Relaxed structures from a DFT study of Te on Ge's site at the intrinsic stacking fault on (111) in Ge (Fd-3m)

They can include metastable forms, forms that only their symmetry keeps from distorting, and reference structures, such as a clean host or a free molecule. Many lattices were held, and may come from another functional. Learned potentials proposed many of the starting structures, and made any amorphous part.

A periodic cell with the fault and a point defect at one site (191 Ge and 1 Te atoms), relaxed in r2SCAN:
192
Lattice="12.0491 -6.9566 0 0 13.9131 0 0 0 26.2725" pbc="T T T"
Ge 10.006 3.457 0.02
Ge 7.996 6.938 0.02
Te 0.743 0.43 2.133
Ge 6.031 -3.478 2.444
Ge 9.955 -3.451 2.437
Ge 8.063 0.02 2.442
Ge 6.021 3.478 2.449
Ge 0.003 6.964 2.444
Ge 4.048 6.974 2.442
Ge 1.988 10.349 2.437
Ge 4.115 -0.012 2.451
Ge 2.046 3.571 2.451
Ge 10.01 3.553 2.48
Ge 8.081 6.894 2.48
Ge 10.24 5.913 3.188
Ge 6.103 -1.169 3.269
Ge 10.048 -1.141 3.268
Ge 4.012 2.317 3.268
Ge 8.036 2.328 3.261
Ge 11.989 2.318 3.264
Ge 6.033 5.797 3.261
Ge 2.038 5.872 3.27
Ge 8.001 9.225 3.264
Ge 4.035 9.274 3.268
Ge 12.025 -4.341 3.38
Ge 2.252 12.586 3.38
Ge 6.03 -1.162 5.728
Ge 10.032 -1.157 5.73
Ge 4.022 2.323 5.726
Ge 8.026 2.325 5.721
Ge 12.043 2.318 5.724
Ge 2.008 5.805 5.729
Ge 6.025 5.79 5.721
Ge 10.009 5.78 5.651
Ge 4.013 9.269 5.73
Ge 8.027 9.272 5.725
Ge 12.018 -4.639 5.808
Ge 1.99 12.729 5.808
Ge 2.015 1.165 6.546
Ge 6.027 1.157 6.544
Ge 10.032 1.163 6.543
Ge 4.015 4.643 6.545
Ge 11.994 4.634 6.549
Ge 6.022 8.108 6.543
Ge 10.009 8.072 6.55
Ge 8.03 -2.326 6.55
Ge 12.045 -2.298 6.565
Ge 8.033 4.639 6.552
Ge 2 8.119 6.55
Ge 4.031 11.582 6.565
Ge 8.029 -2.324 9.006
Ge 12.043 -2.312 9.018
Ge 1.999 1.155 9.004
Ge 6.018 1.158 9.001
Ge 10.031 1.159 9
Ge 4.011 4.634 9.001
Ge 8.017 4.63 9.005
Ge 12.035 4.631 9.003
Ge 2.001 8.117 9.006
Ge 6.018 8.109 9
Ge 10.028 8.108 9.003
Ge 4.019 11.587 9.018
Ge 10.036 -3.484 9.823
Ge 4.012 -0.002 9.823
Ge 8.026 -0.003 9.822
Ge 12.04 0.007 9.83
Ge 2.004 3.477 9.823
Ge 6.015 3.474 9.831
Ge 10.028 3.475 9.827
Ge 8.023 6.948 9.827
Ge 4.01 6.954 9.822
Ge 12.038 6.951 9.821
Ge 2 10.435 9.823
Ge 6.026 10.425 9.83
Ge 10.036 -3.481 12.298
Ge 4.012 -0.001 12.298
Ge 8.028 -0.002 12.297
Ge 12.044 0.001 12.303
Ge 2.005 3.476 12.298
Ge 6.016 3.474 12.304
Ge 10.035 3.475 12.299
Ge 4.012 6.954 12.297
Ge 8.026 6.954 12.299
Ge 12.044 6.955 12.297
Ge 2.003 10.433 12.298
Ge 6.022 10.431 12.302
Ge 8.028 -2.32 13.123
Ge 12.043 -2.322 13.12
Ge 2.002 1.157 13.123
Ge 6.019 1.155 13.126
Ge 10.033 1.157 13.125
Ge 4.009 4.636 13.126
Ge 8.026 4.635 13.12
Ge 12.042 4.635 13.123
Ge 2.004 8.114 13.123
Ge 6.018 8.112 13.125
Ge 10.035 8.113 13.122
Ge 4.01 11.592 13.12
Ge 8.027 -2.32 15.596
Ge 12.044 -2.322 15.593
Ge 2.003 1.157 15.598
Ge 6.02 1.156 15.598
Ge 10.035 1.157 15.599
Ge 4.01 4.637 15.599
Ge 8.031 4.637 15.591
Ge 12.044 4.635 15.597
Ge 2.004 8.112 15.597
Ge 6.018 8.113 15.599
Ge 10.035 8.114 15.597
Ge 4.01 11.592 15.593
Ge 10.035 -3.479 16.415
Ge 4.012 -0.003 16.417
Ge 8.028 -0.002 16.421
Ge 12.044 -0.005 16.415
Ge 2.003 3.477 16.418
Ge 6.025 3.479 16.408
Ge 10.036 3.477 16.418
Ge 4.012 6.955 16.421
Ge 8.028 6.954 16.418
Ge 12.044 6.954 16.418
Ge 2.004 10.432 16.415
Ge 6.018 10.434 16.415
Ge 10.033 -3.478 18.869
Ge 4.012 -0.003 18.872
Ge 8.028 -0.002 18.876
Ge 12.044 -0.008 18.87
Ge 2.003 3.477 18.872
Ge 6.03 3.482 18.859
Ge 10.035 3.475 18.873
Ge 4.012 6.954 18.877
Ge 8.027 6.954 18.873
Ge 12.043 6.954 18.875
Ge 2.003 10.429 18.869
Ge 6.014 10.435 18.869
Ge 12.04 -4.637 19.686
Ge 6.02 -1.161 19.692
Ge 10.035 -1.162 19.693
Ge 4.025 2.325 19.665
Ge 8.029 2.317 19.693
Ge 12.044 2.311 19.681
Ge 2.004 5.795 19.693
Ge 6.021 5.796 19.693
Ge 10.035 5.795 19.691
Ge 4.011 9.273 19.694
Ge 8.023 9.276 19.681
Ge 2.004 12.747 19.685
Ge 12.046 -4.635 22.142
Ge 4.041 2.334 22.112
Ge 12.047 2.304 22.135
Ge 8.018 9.283 22.135
Ge 2.008 12.751 22.141
Ge 6.02 -1.159 22.152
Ge 10.036 -1.159 22.153
Ge 8.032 2.318 22.152
Ge 2.006 5.794 22.152
Ge 6.022 5.798 22.152
Ge 10.031 5.792 22.15
Ge 4.013 9.272 22.153
Ge 2.039 1.178 22.9
Ge 12.045 4.623 22.945
Ge 10.025 8.122 22.945
Ge 8.028 -2.318 22.972
Ge 12.045 -2.319 22.969
Ge 6.024 1.16 22.97
Ge 10.039 1.159 22.973
Ge 4.016 4.638 22.97
Ge 8.026 4.634 22.977
Ge 2.006 8.113 22.972
Ge 6.023 8.116 22.973
Ge 4.013 11.592 22.969
Ge 2.044 1.181 25.344
Ge 4.02 -2.321 25.428
Ge 8.022 -2.323 25.433
Ge 6.017 1.156 25.433
Ge 10.029 1.156 25.434
Ge -0.001 4.644 25.429
Ge 4.009 4.635 25.433
Ge 8.023 4.633 25.435
Ge 12.015 4.554 25.403
Ge 1.998 8.111 25.433
Ge 6.014 8.109 25.434
Ge 9.951 8.13 25.404
Ge 12.021 6.941 25.928
Ge 10.04 -3.471 26.247
Ge 2.013 10.432 26.247
Ge 4.009 -0.008 26.254
Ge 8.027 -0.006 26.255
Ge 12.038 0.004 26.258
Ge 1.997 3.478 26.255
Ge 6.015 3.474 26.259
Ge 4.007 6.956 26.255
Ge 6.021 10.425 26.258

A periodic cell with the fault and a point defect at one site (191 Ge and 1 Te atoms), relaxed in r2SCAN:
192
Lattice="12.0491 -6.9566 0 0 13.9131 0 0 0 26.2725" pbc="T T T"
Te 0.001 0.001 2.255
Ge 6.025 -3.476 2.426
Ge 10.014 -3.451 2.43
Ge 4.052 0.013 2.431
Ge 8.034 0.002 2.421
Ge 10.033 3.444 2.431
Ge 2.036 3.505 2.43
Ge 6.025 3.48 2.426
Ge 0.001 6.957 2.426
Ge 4.018 6.958 2.422
Ge 7.998 6.969 2.431
Ge 2.017 10.399 2.43
Ge 8.027 -4.632 3.269
Ge 2.14 -1.234 3.339
Ge 6.04 -1.165 3.267
Ge 10.042 -1.141 3.267
Ge 4.023 2.324 3.269
Ge 8.02 2.313 3.267
Ge 0 2.47 3.338
Ge 9.913 5.724 3.339
Ge 2.01 5.815 3.266
Ge 6.012 5.791 3.267
Ge 0.001 9.269 3.269
Ge 4.032 9.269 3.267
Ge 8.024 -4.632 5.727
Ge 6.028 -1.158 5.725
Ge 10.037 -1.155 5.725
Ge 4.024 2.324 5.726
Ge 8.03 2.316 5.725
Ge 2.01 5.801 5.725
Ge 6.02 5.799 5.725
Ge -0.001 9.267 5.726
Ge 4.017 9.272 5.725
Ge 2.011 -1.161 5.778
Ge -0.001 2.324 5.778
Ge 10.036 5.795 5.779
Ge 8.033 -2.316 6.55
Ge 6.026 1.159 6.55
Ge 10.038 1.16 6.55
Ge 4.015 4.641 6.55
Ge 2.01 8.117 6.55
Ge 6.023 8.115 6.55
Ge 10.027 -5.788 6.559
Ge 4.031 -2.327 6.558
Ge 2.022 1.168 6.558
Ge 8.017 4.63 6.558
Ge 0 4.656 6.557
Ge 0 11.579 6.558
Ge 8.03 -2.319 9.005
Ge 12.047 -2.313 9.013
Ge 2.008 1.16 9.012
Ge 6.022 1.159 9.005
Ge 10.038 1.159 9.005
Ge 4.014 4.638 9.005
Ge 8.025 4.634 9.013
Ge 12.047 4.635 9.012
Ge 2.006 8.115 9.005
Ge 6.022 8.115 9.005
Ge 10.036 8.117 9.012
Ge 4.019 11.591 9.013
Ge 12.047 -6.957 9.827
Ge 6.027 -3.481 9.832
Ge 10.038 -3.476 9.828
Ge 4.017 0 9.828
Ge 8.031 0 9.826
Ge 12.047 0.005 9.832
Ge 2.008 3.481 9.828
Ge 6.018 3.476 9.831
Ge 10.038 3.476 9.828
Ge 4.014 6.957 9.827
Ge 8.028 6.956 9.828
Ge 2.008 10.433 9.828
Ge 6.024 -3.479 12.304
Ge 10.038 -3.479 12.3
Ge -0.001 0 12.302
Ge 4.015 0.002 12.3
Ge 8.032 0 12.301
Ge 2.008 3.478 12.3
Ge 6.022 3.478 12.304
Ge 10.041 3.478 12.3
Ge -0.001 6.958 12.304
Ge 4.015 6.956 12.301
Ge 8.031 6.958 12.3
Ge 2.006 10.434 12.301
Ge 8.031 -2.318 13.127
Ge 12.047 -2.322 13.119
Ge 2.006 1.159 13.127
Ge 6.023 1.158 13.127
Ge 10.038 1.159 13.127
Ge 4.013 4.638 13.127
Ge 8.033 4.639 13.119
Ge 12.047 4.637 13.127
Ge 2.007 8.116 13.127
Ge 6.022 8.114 13.127
Ge 10.039 8.116 13.127
Ge 4.012 11.595 13.119
Ge 10.041 -5.797 15.603
Ge 4.01 -2.315 15.59
Ge 8.032 -2.319 15.601
Ge 2.007 1.159 15.603
Ge 6.024 1.16 15.601
Ge 10.041 1.16 15.601
Ge -0.001 4.631 15.59
Ge 4.016 4.638 15.601
Ge 8.038 4.642 15.59
Ge 2.008 8.116 15.601
Ge 6.024 8.117 15.601
Ge 0 11.596 15.603
Ge 6.015 -3.472 16.407
Ge 10.042 -3.478 16.421
Ge 0.001 0.001 16.429
Ge 4.016 0 16.421
Ge 8.033 0.001 16.422
Ge 2.008 3.479 16.421
Ge 6.035 3.485 16.408
Ge 10.041 3.48 16.421
Ge 0 6.946 16.407
Ge 4.017 6.957 16.422
Ge 8.034 6.957 16.421
Ge 2.009 10.437 16.421
Ge 6.009 -3.469 18.858
Ge 10.041 -3.481 18.876
Ge 0 0.001 18.886
Ge 4.014 0.003 18.877
Ge 8.033 0.001 18.879
Ge 2.008 3.476 18.877
Ge 6.04 3.488 18.858
Ge 10.044 3.481 18.876
Ge 0 6.939 18.857
Ge 4.017 6.957 18.879
Ge 8.036 6.96 18.876
Ge 2.005 10.437 18.877
Ge 8.012 -4.624 19.661
Ge 2.009 -1.158 19.709
Ge 6.022 -1.155 19.693
Ge 10.041 -1.163 19.692
Ge 0.001 2.32 19.709
Ge 4.038 2.332 19.661
Ge 8.038 2.322 19.693
Ge 2.01 5.794 19.692
Ge 6.029 5.801 19.693
Ge 10.042 5.798 19.709
Ge 0 9.251 19.66
Ge 4.013 9.278 19.692
Ge 8.005 -4.619 22.105
Ge 4.044 2.336 22.105
Ge 0.001 9.243 22.104
Ge 10.038 -1.166 22.154
Ge 1.992 -1.149 22.173
Ge 6.021 -1.15 22.155
Ge 0.001 2.301 22.173
Ge 8.043 2.321 22.154
Ge 2.014 5.791 22.154
Ge 6.031 5.806 22.154
Ge 10.06 5.809 22.173
Ge 4.008 9.277 22.154
Ge 9.994 -5.767 22.962
Ge 4.01 -2.312 22.961
Ge 8.023 -2.318 22.957
Ge 2.056 1.187 22.963
Ge 6.03 1.173 22.956
Ge 10.049 1.151 22.956
Ge 0.002 4.63 22.96
Ge 4.03 4.637 22.956
Ge 8.043 4.645 22.961
Ge 2.003 8.108 22.957
Ge 6.021 8.128 22.957
Ge 0.002 11.54 22.961
Ge 0.001 0.002 25.065
Ge 9.98 -5.758 25.428
Ge 4.018 -2.316 25.424
Ge 8.026 -2.309 25.42
Ge 2.071 1.197 25.43
Ge 6.036 1.166 25.419
Ge 10.04 1.151 25.42
Ge 0.002 4.639 25.423
Ge 4.027 4.647 25.419
Ge 8.035 4.641 25.423
Ge 2.012 8.107 25.42
Ge 6.016 8.121 25.421
Ge 0.002 11.524 25.428
Ge 6.025 -3.476 26.239
Ge 10.031 -3.457 26.246
Ge 4.04 0.003 26.247
Ge 8.034 0.002 26.231
Ge 2.022 3.498 26.246
Ge 6.028 3.482 26.238
Ge 10.032 3.461 26.246
Ge 0.001 6.957 26.238
Ge 4.018 6.958 26.231
Ge 8.013 6.959 26.247
Ge 2.021 10.417 26.246

A periodic cell with the fault and a point defect at one site (191 Ge and 1 Te atoms), relaxed in r2SCAN:
192
Lattice="12.0491 -6.9566 0 0 13.9131 0 0 0 26.2725" pbc="T T T"
Ge 10.023 -3.456 2.431
Ge 4.062 0.036 2.423
Ge 8 -0.041 2.437
Ge 12.029 -0.006 2.439
Ge 10.062 3.419 2.406
Ge 2.062 3.501 2.423
Ge 3.964 6.949 2.436
Ge 7.991 7.005 2.406
Ge 2.018 10.408 2.431
Ge 6.009 10.421 2.439
Ge 6.059 3.499 2.45
Te 11.895 6.868 2.495
Ge 8.047 2.275 3.242
Ge 5.993 5.832 3.242
Ge 8.027 -4.621 3.263
Ge 2.153 -1.211 3.301
Ge 6.013 -1.192 3.264
Ge 10.024 -1.151 3.264
Ge 4.05 2.339 3.268
Ge 0.027 2.471 3.301
Ge 1.974 5.804 3.264
Ge 0.012 9.263 3.263
Ge 4.015 9.256 3.264
Ge 9.081 5.243 3.654
Ge 8.03 -4.637 5.724
Ge 6.029 -1.155 5.724
Ge 10.038 -1.155 5.723
Ge 4.033 2.33 5.728
Ge 8.04 2.342 5.709
Ge 2.013 5.8 5.724
Ge 6.047 5.793 5.709
Ge -0.001 9.274 5.724
Ge 4.018 9.272 5.723
Ge 2.02 -1.158 5.757
Ge 0.007 2.33 5.757
Ge 10.06 5.809 5.793
Ge 4.034 -2.325 6.548
Ge 8.035 -2.32 6.542
Ge 2.027 1.171 6.545
Ge 6.044 1.167 6.541
Ge 10.033 1.165 6.541
Ge 0.002 4.657 6.548
Ge 4.031 4.652 6.541
Ge 2.008 8.119 6.542
Ge 6.025 8.107 6.541
Ge 10.042 -5.782 6.558
Ge 8.043 4.644 6.595
Ge 0.013 11.589 6.559
Ge 10.032 -5.791 9.012
Ge 8.027 -2.316 9
Ge 12.04 -2.318 9.007
Ge 2.006 1.159 9.004
Ge 6.02 1.16 9.001
Ge 10.038 1.163 9
Ge 4.013 4.635 9.001
Ge 8.001 4.621 9.044
Ge 2.007 8.113 9
Ge 6.025 8.114 9
Ge 0 11.586 9.012
Ge 4.011 11.589 9.007
Ge 10.032 -3.474 9.831
Ge 4.015 -0.003 9.821
Ge 8.03 0.003 9.821
Ge 12.045 0.003 9.822
Ge 2.004 3.481 9.82
Ge 10.032 3.478 9.832
Ge 4.016 6.954 9.821
Ge 8.027 6.951 9.832
Ge 12.045 6.956 9.818
Ge 2.006 10.428 9.831
Ge 6.024 10.432 9.822
Ge 6.004 3.468 9.853
Ge 6.025 -3.477 12.297
Ge 10.041 -3.472 12.303
Ge 0 0.002 12.295
Ge 4.016 0 12.297
Ge 8.033 0.003 12.297
Ge 2.006 3.48 12.296
Ge 6.012 3.473 12.316
Ge 10.044 3.478 12.301
Ge 0 6.959 12.297
Ge 4.017 6.957 12.297
Ge 8.032 6.962 12.301
Ge 2.012 10.435 12.303
Ge 10.041 -5.794 13.122
Ge 4.017 -2.318 13.124
Ge 8.031 -2.316 13.123
Ge 2.007 1.161 13.12
Ge 6.022 1.154 13.129
Ge 10.04 1.16 13.124
Ge 0 4.641 13.123
Ge 4.009 4.64 13.129
Ge 8.03 4.638 13.118
Ge 2.008 8.115 13.123
Ge 6.022 8.118 13.124
Ge 0.001 11.596 13.122
Ge 10.042 -5.795 15.595
Ge 4.018 -2.317 15.598
Ge 8.032 -2.316 15.598
Ge 2.009 1.161 15.596
Ge 6.025 1.158 15.601
Ge 10.041 1.16 15.598
Ge 0.001 4.64 15.597
Ge 4.014 4.641 15.601
Ge 8.033 4.639 15.592
Ge 2.009 8.117 15.597
Ge 6.024 8.118 15.598
Ge 0.001 11.597 15.595
Ge 6.026 -3.476 16.419
Ge 10.042 -3.477 16.415
Ge 0.002 0.003 16.417
Ge 4.016 0.002 16.42
Ge 8.035 0.002 16.42
Ge 2.008 3.48 16.419
Ge 6.026 3.481 16.414
Ge 10.042 3.482 16.415
Ge 0.002 6.959 16.418
Ge 4.017 6.959 16.42
Ge 8.035 6.958 16.415
Ge 2.009 10.437 16.415
Ge 6.023 -3.477 18.873
Ge 10.041 -3.479 18.869
Ge 0.002 0.002 18.873
Ge 4.019 0.002 18.873
Ge 8.035 0.001 18.875
Ge 2.011 3.481 18.873
Ge 6.027 3.481 18.868
Ge 10.04 3.48 18.869
Ge 0 6.956 18.873
Ge 4.017 6.959 18.875
Ge 8.033 6.957 18.869
Ge 2.007 10.437 18.87
Ge 8.033 -4.638 19.685
Ge 2.011 -1.157 19.687
Ge 6.027 -1.158 19.691
Ge 10.042 -1.162 19.687
Ge 0.003 2.322 19.686
Ge 4.021 2.323 19.684
Ge 8.034 2.321 19.689
Ge 2.01 5.8 19.691
Ge 6.026 5.799 19.689
Ge 10.042 5.799 19.687
Ge -0.001 9.277 19.685
Ge 4.014 9.279 19.687
Ge 2.016 -1.159 22.144
Ge 6.029 -1.157 22.149
Ge 10.043 -1.163 22.142
Ge 0.004 2.326 22.144
Ge 4.029 2.326 22.14
Ge 8.035 2.321 22.147
Ge 12.046 2.314 22.142
Ge 2.013 5.801 22.149
Ge 6.028 5.799 22.146
Ge 10.039 5.797 22.146
Ge 4.014 9.28 22.143
Ge 8.027 9.275 22.142
Ge 10.044 -5.793 22.949
Ge 2.019 1.166 22.946
Ge 0.005 11.596 22.949
Ge 4.023 -2.317 22.966
Ge 8.036 -2.322 22.963
Ge 6.031 1.162 22.967
Ge 10.039 1.152 22.961
Ge 0.005 4.643 22.965
Ge 4.021 4.642 22.967
Ge 8.034 4.639 22.971
Ge 2.007 8.121 22.963
Ge 6.017 8.118 22.961
Ge 10.02 -5.777 25.406
Ge 4.029 -2.321 25.424
Ge 8.032 -2.319 25.42
Ge 2.062 1.191 25.403
Ge 6.042 1.167 25.425
Ge 10.038 1.152 25.416
Ge 0.004 4.65 25.424
Ge 4.031 4.649 25.425
Ge 8.034 4.639 25.428
Ge 2.008 8.116 25.42
Ge 6.017 8.118 25.416
Ge 0.007 11.566 25.406
Ge 0.029 0.017 26.08
Ge 10.048 -3.465 26.243
Ge 4.04 -0.002 26.239
Ge 2.018 3.5 26.239
Ge 10.044 3.469 26.232
Ge 8.026 6.964 26.232
Ge 2.023 10.435 26.244
Ge 6.032 -3.483 26.251
Ge 8.036 -0.01 26.251
Ge 6.029 3.481 26.262
Ge -0.001 6.966 26.251
Ge 4.009 6.965 26.25

A periodic cell with the fault and a point defect at one site (191 Ge and 1 Te atoms), relaxed in r2SCAN:
192
Lattice="12.0491 -6.9566 0 0 13.9131 0 0 0 26.2725" pbc="T T T"
Ge 9.996 -3.436 2.428
Ge 4.069 0.014 2.429
Ge 8.033 0 2.434
Ge 12.047 -0.009 2.44
Ge 10.027 3.42 2.428
Ge 2.048 3.515 2.429
Ge 6.029 3.48 2.44
Ge 4.018 6.955 2.434
Ge 7.976 6.972 2.428
Te 12.048 6.954 2.448
Ge 2.023 10.372 2.427
Ge 6.017 10.435 2.44
Ge 6.042 -1.167 3.269
Ge 10.033 -1.136 3.271
Ge 4.023 2.322 3.276
Ge 8.017 2.302 3.269
Ge 12.048 2.306 3.275
Ge 2.012 5.814 3.268
Ge 6.003 5.79 3.269
Ge 4.034 9.256 3.271
Ge 8.022 9.279 3.275
Ge 12.044 -4.362 3.363
Ge 9.803 5.658 3.366
Ge 2.245 12.609 3.363
Ge 8.024 -4.633 5.732
Ge 6.023 -1.16 5.727
Ge 10.041 -1.16 5.727
Ge 4.029 2.325 5.732
Ge 8.036 2.318 5.726
Ge 2.008 5.794 5.727
Ge 6.027 5.798 5.726
Ge 0.001 9.263 5.732
Ge 4.017 9.274 5.727
Ge 2.027 -1.17 5.785
Ge 0.001 2.339 5.785
Ge 10.026 5.787 5.788
Ge 10.03 -5.789 6.554
Ge 4.037 -2.332 6.576
Ge 8.033 -2.314 6.551
Ge 2.024 1.167 6.552
Ge 6.031 1.157 6.551
Ge 10.039 1.156 6.552
Ge 4.018 4.642 6.551
Ge 8.015 4.626 6.574
Ge 0 4.66 6.576
Ge 2.013 8.112 6.551
Ge 6.022 8.114 6.552
Ge 0.002 11.579 6.554
Ge 8.03 -2.321 9.009
Ge 12.046 -2.309 9.031
Ge 2.008 1.158 9.012
Ge 6.023 1.157 9.009
Ge 10.039 1.157 9.01
Ge 4.014 4.636 9.009
Ge 8.019 4.629 9.028
Ge 12.047 4.633 9.014
Ge 2.006 8.113 9.009
Ge 6.022 8.114 9.01
Ge 10.037 8.115 9.014
Ge 4.025 11.585 9.031
Ge 10.037 -3.478 9.833
Ge 4.018 -0.002 9.831
Ge 8.031 -0.003 9.83
Ge 2.008 3.479 9.831
Ge 6.013 3.47 9.841
Ge 10.038 3.474 9.831
Ge -0.001 6.965 9.842
Ge 4.014 6.954 9.83
Ge 8.028 6.955 9.831
Ge 12.048 6.954 9.827
Ge 2.007 10.429 9.833
Ge 6.033 10.428 9.842
Ge 6.031 -3.482 12.309
Ge 10.039 -3.48 12.304
Ge 0 -0.001 12.303
Ge 4.017 0.001 12.301
Ge 8.033 -0.002 12.304
Ge 2.011 3.476 12.301
Ge 6.019 3.474 12.31
Ge 10.042 3.477 12.301
Ge 0.001 6.962 12.309
Ge 4.015 6.956 12.304
Ge 8.034 6.956 12.301
Ge 2.007 10.432 12.304
Ge 10.04 -5.798 13.126
Ge 4.016 -2.319 13.117
Ge 8.035 -2.319 13.13
Ge 2.009 1.159 13.125
Ge 6.025 1.155 13.129
Ge 10.039 1.161 13.127
Ge 0.001 4.636 13.117
Ge 4.014 4.638 13.128
Ge 8.033 4.637 13.118
Ge 2.01 8.116 13.13
Ge 6.026 8.112 13.126
Ge 0 11.592 13.126
Ge 10.041 -5.799 15.599
Ge 4.016 -2.319 15.59
Ge 8.033 -2.32 15.601
Ge 2.009 1.158 15.598
Ge 6.025 1.157 15.6
Ge 10.041 1.159 15.599
Ge 0.001 4.635 15.59
Ge 4.016 4.637 15.6
Ge 8.035 4.637 15.591
Ge 2.009 8.115 15.601
Ge 6.025 8.114 15.598
Ge 0 11.593 15.599
Ge 6.022 -3.478 16.411
Ge 10.044 -3.479 16.416
Ge 0.001 -0.001 16.418
Ge 4.017 -0.003 16.417
Ge 8.034 0 16.419
Ge 2.008 3.478 16.416
Ge 6.028 3.479 16.411
Ge 10.041 3.478 16.416
Ge 0 6.952 16.411
Ge 4.018 6.955 16.419
Ge 8.034 6.955 16.416
Ge 2.01 10.435 16.416
Ge 10.039 -3.481 18.871
Ge 4.016 -0.003 18.871
Ge 8.032 -0.002 18.874
Ge 12.048 -0.009 18.864
Ge 2.007 3.476 18.871
Ge 6.028 3.479 18.865
Ge 10.039 3.475 18.871
Ge 4.016 6.954 18.874
Ge 8.031 6.954 18.871
Ge 2.007 10.432 18.871
Ge 6.018 10.436 18.864
Ge -0.001 13.911 18.875
Ge 12.048 -4.639 19.689
Ge 6.024 -1.161 19.688
Ge 10.04 -1.162 19.689
Ge 4.022 2.32 19.675
Ge 8.032 2.317 19.689
Ge 2.008 5.794 19.688
Ge 6.024 5.795 19.689
Ge 10.039 5.794 19.688
Ge -0.001 9.265 19.675
Ge 4.015 9.273 19.689
Ge 8.025 9.277 19.675
Ge 2.008 12.75 19.689
Ge 8.02 -4.63 22.127
Ge 2.011 -1.163 22.146
Ge 6.027 -1.16 22.146
Ge 10.04 -1.16 22.146
Ge 0 2.32 22.146
Ge 4.031 2.325 22.127
Ge 8.033 2.317 22.146
Ge 2.01 5.797 22.145
Ge 6.024 5.796 22.146
Ge 10.04 5.795 22.145
Ge 0.002 9.258 22.127
Ge 4.017 9.272 22.146
Ge 10.028 -5.79 22.935
Ge 2.022 1.166 22.936
Ge 0.001 11.578 22.935
Ge 4.02 -2.322 22.961
Ge 8.033 -2.319 22.962
Ge 6.027 1.159 22.961
Ge 10.042 1.157 22.961
Ge 0.001 4.64 22.961
Ge 4.018 4.637 22.961
Ge 8.032 4.635 22.962
Ge 2.01 8.114 22.961
Ge 6.025 8.115 22.961
Ge 10 -5.774 25.387
Ge 4.027 -2.325 25.42
Ge 8.029 -2.317 25.421
Ge 2.05 1.182 25.387
Ge 6.03 1.16 25.42
Ge 10.04 1.153 25.42
Ge 0.002 4.648 25.42
Ge 4.021 4.64 25.42
Ge 8.024 4.631 25.42
Ge 2.01 8.109 25.42
Ge 6.02 8.116 25.42
Ge 0.001 11.544 25.387
Ge 0 -0.001 25.974
Ge 10.046 -3.466 26.24
Ge 4.027 -0.01 26.241
Ge 8.034 0 26.246
Ge 2.006 3.489 26.241
Ge 10.03 3.474 26.24
Ge 8.025 6.947 26.241
Ge 4.018 6.956 26.246
Ge 2.023 10.43 26.24
Ge 6.02 3.474 26.252
Ge 0 6.961 26.253
Ge 6.03 10.43 26.253
